Relaxed structures from a DFT study of Mo on Hf's site in free-standing monolayer 1T-HfS2

They can include metastable forms and reference structures, such as a clean host or a free molecule. Learned potentials proposed many of the starting structures, and made any amorphous part.

A slab (Hf35MoS72, charge +1, net moment 1 μB), relaxed in rev-vdW-DF2:
108
Lattice="21.7761 0 0 -10.888 18.8586 0 0 0 19" pbc="T T F"
S 5.448 1.082 8.003
S 16.324 1.056 8.029
S 0.024 4.168 8.037
S 18.136 4.193 8.029
S -3.635 10.467 8.042
S 0.002 10.471 8.043
S -5.457 13.61 8.026
S -1.813 13.619 8.028
S 1.821 13.622 8.043
S 12.675 13.601 8.004
S -7.278 16.774 8.009
S -3.627 16.779 8.026
S 0.006 16.773 8.042
S 7.291 16.754 8.038
S 1.686 0.959 8.103
S 20.058 0.991 8.07
S 9.063 1.062 8.057
S 12.703 1.055 8.061
S 3.619 4.167 8.067
S 7.254 4.192 8.079
S 10.881 4.198 8.081
S 14.51 4.195 8.064
S -1.814 7.318 8.051
S 1.808 7.321 8.054
S 5.443 7.327 8.07
S 9.072 7.335 8.082
S 12.694 7.336 8.081
S 16.326 7.33 8.06
S 3.631 10.476 8.055
S 7.264 10.481 8.07
S 10.884 10.481 8.079
S 14.499 10.479 8.057
S 5.452 13.632 8.054
S 9.089 13.642 8.067
S 3.643 16.771 8.051
S 10.9 16.919 8.103
Hf 3.718 0.045 9.377
Hf 18.185 0.037 9.406
Hf 19.949 3.091 9.406
Hf 12.708 15.617 9.378
Hf -5.435 15.71 9.445
Hf 10.914 0.003 9.496
Hf 1.794 3.111 9.509
Hf 12.705 3.143 9.519
Hf 16.33 3.145 9.504
Hf 5.446 3.182 9.533
Hf 9.077 3.151 9.535
Hf -3.613 6.269 9.514
Hf -0.012 6.266 9.509
Hf 3.609 6.283 9.497
Hf 7.257 6.298 9.526
Hf 10.892 6.284 9.54
Hf 14.518 6.285 9.519
Hf -1.809 9.423 9.489
Hf 1.813 9.422 9.499
Hf 5.435 9.434 9.508
Hf 9.062 9.425 9.526
Hf 12.697 9.423 9.535
Hf 16.342 9.405 9.496
Hf -7.233 12.535 9.502
Hf -3.617 12.569 9.471
Hf 0.01 12.566 9.488
Hf 3.635 12.577 9.499
Hf 7.251 12.591 9.497
Hf 10.856 12.551 9.534
Hf -1.806 15.706 9.471
Hf 1.823 15.714 9.489
Hf 5.455 15.736 9.508
Hf 9.089 15.748 9.511
Hf -3.584 18.855 9.503
Hf 3.652 18.853 9.514
Mo -10.692 18.743 9.727
S -0.029 2.005 10.918
S 3.618 2.041 10.932
S 18.166 2.084 10.915
S -1.813 5.192 10.928
S -3.628 8.384 10.947
S -0.004 8.371 10.944
S -5.443 11.543 10.942
S -1.82 11.528 10.93
S 1.812 11.526 10.942
S -7.29 14.713 10.902
S -3.646 14.677 10.914
S -0.006 14.671 10.93
S 3.636 14.677 10.943
S 10.93 14.705 10.932
S -5.498 17.816 10.902
S -1.83 17.801 10.942
S 1.813 17.808 10.948
S 5.484 17.832 10.928
S 9.137 17.881 10.919
S 7.245 2.079 10.957
S 10.888 2.085 10.965
S 14.529 2.093 10.956
S 1.803 5.202 10.953
S 5.424 5.237 10.972
S 9.063 5.239 10.981
S 12.707 5.236 10.976
S 16.34 5.23 10.956
S 3.62 8.374 10.953
S 7.248 8.388 10.973
S 10.883 8.39 10.981
S 14.527 8.387 10.964
S 5.446 11.537 10.952
S 9.064 11.542 10.972
S 12.71 11.545 10.957
S 7.284 14.696 10.954
S -9.093 17.823 10.997

A slab (Hf35MoS72, net moment 2 μB), relaxed in rev-vdW-DF2:
108
Lattice="21.7761 0 0 -10.888 18.8586 0 0 0 19" pbc="T T F"
S 1.751 1.01 8.005
S 5.43 1.045 8.026
S 9.072 1.048 8.049
S -0.021 4.174 8.024
S 3.62 4.18 8.026
S 7.254 4.188 8.048
S -1.817 7.323 8.044
S 1.812 7.328 8.036
S 5.444 7.332 8.049
S -3.635 10.474 8.044
S 0.002 10.475 8.04
S 3.634 10.48 8.047
S -5.455 13.623 8.044
S -1.816 13.623 8.04
S 1.822 13.625 8.048
S -7.285 16.753 8.025
S -3.636 16.764 8.036
S 0.005 16.766 8.047
S 12.715 1.046 8.062
S 16.368 1.035 8.082
S 20.032 0.996 8.076
S 10.891 4.191 8.06
S 14.528 4.186 8.065
S 18.162 4.164 8.055
S 9.075 7.337 8.061
S 12.705 7.335 8.066
S 16.334 7.325 8.056
S 7.264 10.488 8.062
S 10.889 10.489 8.066
S 14.511 10.483 8.056
S 5.457 13.636 8.061
S 12.686 13.647 8.056
S 9.08 13.657 8.083
S 3.649 16.767 8.061
S 7.298 16.785 8.083
S 10.878 16.85 8.075
Hf 3.566 0.003 9.439
Hf 1.785 3.087 9.44
Hf 7.235 0.001 9.487
Hf 10.888 0 9.499
Hf 14.54 -0.001 9.512
Hf -1.804 3.126 9.499
Hf 5.426 3.132 9.478
Hf 9.066 3.137 9.499
Hf 12.703 3.137 9.507
Hf 16.338 3.128 9.512
Hf -3.626 6.28 9.499
Hf 0.011 6.273 9.486
Hf 3.619 6.265 9.486
Hf 7.25 6.283 9.499
Hf 10.885 6.284 9.512
Hf 14.518 6.281 9.514
Hf -5.444 9.429 9.499
Hf -1.81 9.426 9.484
Hf 1.82 9.426 9.491
Hf 5.444 9.429 9.5
Hf 9.068 9.433 9.508
Hf 12.698 9.433 9.515
Hf -7.261 12.577 9.499
Hf -3.63 12.578 9.484
Hf 0.003 12.574 9.487
Hf 3.638 12.576 9.5
Hf 7.269 12.593 9.512
Hf 10.877 12.585 9.514
Hf -9.082 15.731 9.5
Hf -5.449 15.731 9.486
Hf -1.815 15.722 9.491
Hf 1.822 15.721 9.499
Hf 5.462 15.726 9.521
Mo -10.887 18.855 9.501
Hf 9.102 15.771 9.56
Hf 7.321 18.856 9.559
S 0.01 2.009 10.923
S 3.591 2.073 10.916
S 7.239 2.092 10.938
S -1.799 5.212 10.942
S 1.808 5.201 10.916
S 5.431 5.223 10.938
S -3.623 8.375 10.942
S -0.001 8.37 10.933
S 3.624 8.37 10.937
S -5.446 11.533 10.942
S -1.817 11.523 10.932
S 1.813 11.522 10.938
S 5.444 11.526 10.95
S -7.273 14.695 10.943
S -3.64 14.673 10.933
S -0.003 14.668 10.938
S -5.479 17.824 10.916
S -1.826 17.812 10.937
S 1.816 17.81 10.949
S -9.143 17.863 10.925
S 10.884 2.093 10.952
S 14.524 2.095 10.962
S 18.173 2.105 10.973
S 9.066 5.234 10.951
S 12.704 5.235 10.959
S 16.343 5.236 10.954
S 7.254 8.378 10.952
S 10.886 8.384 10.959
S 14.523 8.385 10.955
S 9.076 11.531 10.964
S 12.706 11.536 10.955
S 3.634 14.671 10.951
S 7.268 14.678 10.973
S 10.91 14.686 10.975
S 5.458 17.814 10.972
S 9.137 17.847 10.995

A slab (Hf35MoS72, charge -1, net moment 3 μB), relaxed in rev-vdW-DF2:
108
Lattice="21.7761 0 0 -10.888 18.8586 0 0 0 19" pbc="T T F"
S 1.768 1.02 8.027
S 20.009 1.019 8.026
S 0.001 4.174 8.047
S 14.522 4.187 8.047
S 18.166 4.178 8.05
S 7.273 16.77 8.05
S 10.888 16.817 8.028
S 5.424 1.037 8.054
S 9.068 1.043 8.058
S 12.708 1.043 8.057
S 16.352 1.036 8.052
S 3.611 4.179 8.054
S 7.253 4.189 8.051
S 10.887 4.19 8.055
S -1.806 7.327 8.058
S 1.808 7.328 8.062
S 5.438 7.333 8.061
S 9.071 7.336 8.057
S 12.703 7.335 8.054
S 16.338 7.332 8.054
S -3.627 10.479 8.058
S 0.002 10.475 8.064
S 3.628 10.479 8.064
S 7.257 10.484 8.062
S 10.887 10.484 8.052
S 14.518 10.484 8.056
S -5.447 13.632 8.061
S -1.817 13.622 8.064
S 1.819 13.622 8.067
S 5.446 13.631 8.066
S 9.074 13.642 8.057
S 12.701 13.643 8.055
S -7.273 16.772 8.05
S -3.64 16.76 8.062
S 0.001 16.76 8.062
S 3.64 16.759 8.063
Mo 0.001 0 9.499
Hf 3.537 -0.001 9.502
Hf 7.223 0 9.505
Hf 10.888 0 9.506
Hf 14.552 0 9.505
Hf 18.236 0.001 9.499
Hf -1.77 3.064 9.498
Hf 1.769 3.065 9.5
Hf 5.417 3.127 9.484
Hf 9.064 3.136 9.498
Hf 12.71 3.136 9.497
Hf 16.357 3.13 9.48
Hf -3.611 6.256 9.5
Hf 0.001 6.256 9.522
Hf 3.613 6.256 9.506
Hf 7.248 6.282 9.501
Hf 10.888 6.286 9.504
Hf 14.527 6.284 9.495
Hf -5.444 9.429 9.502
Hf -1.817 9.419 9.511
Hf 1.817 9.419 9.515
Hf 5.444 9.43 9.511
Hf 9.071 9.44 9.502
Hf 12.705 9.441 9.498
Hf -7.276 12.603 9.505
Hf -3.64 12.576 9.512
Hf 0 12.573 9.511
Hf 3.64 12.576 9.518
Hf 7.276 12.603 9.509
Hf 10.887 12.603 9.486
Hf -5.471 15.731 9.525
Hf -1.823 15.723 9.514
Hf 1.823 15.723 9.516
Hf 5.47 15.731 9.527
Hf -9.12 15.793 9.502
Hf 9.118 15.796 9.503
S 7.246 2.098 10.948
S 14.53 2.1 10.946
S -1.814 5.214 10.949
S 5.44 5.226 10.95
S 9.071 5.236 10.949
S 12.707 5.237 10.947
S 16.336 5.226 10.944
S -3.631 8.373 10.95
S 10.889 8.385 10.949
S 14.516 8.38 10.949
S 12.695 11.533 10.948
S -0.001 2.04 10.971
S 3.612 2.086 10.955
S 10.889 2.099 10.951
S 18.163 2.087 10.952
S 1.812 5.214 10.952
S -0.001 8.373 10.96
S 3.63 8.373 10.956
S 7.262 8.38 10.955
S -5.451 11.526 10.952
S -1.817 11.523 10.957
S 1.815 11.524 10.96
S 5.451 11.527 10.958
S 9.083 11.534 10.952
S -7.279 14.681 10.954
S -3.636 14.671 10.961
S 0 14.67 10.959
S 3.636 14.673 10.964
S 7.28 14.683 10.956
S 10.888 14.687 10.957
S -9.123 17.839 10.974
S -5.466 17.822 10.953
S -1.821 17.817 10.953
S 1.821 17.817 10.954
S 5.467 17.824 10.954
S 9.122 17.84 10.973
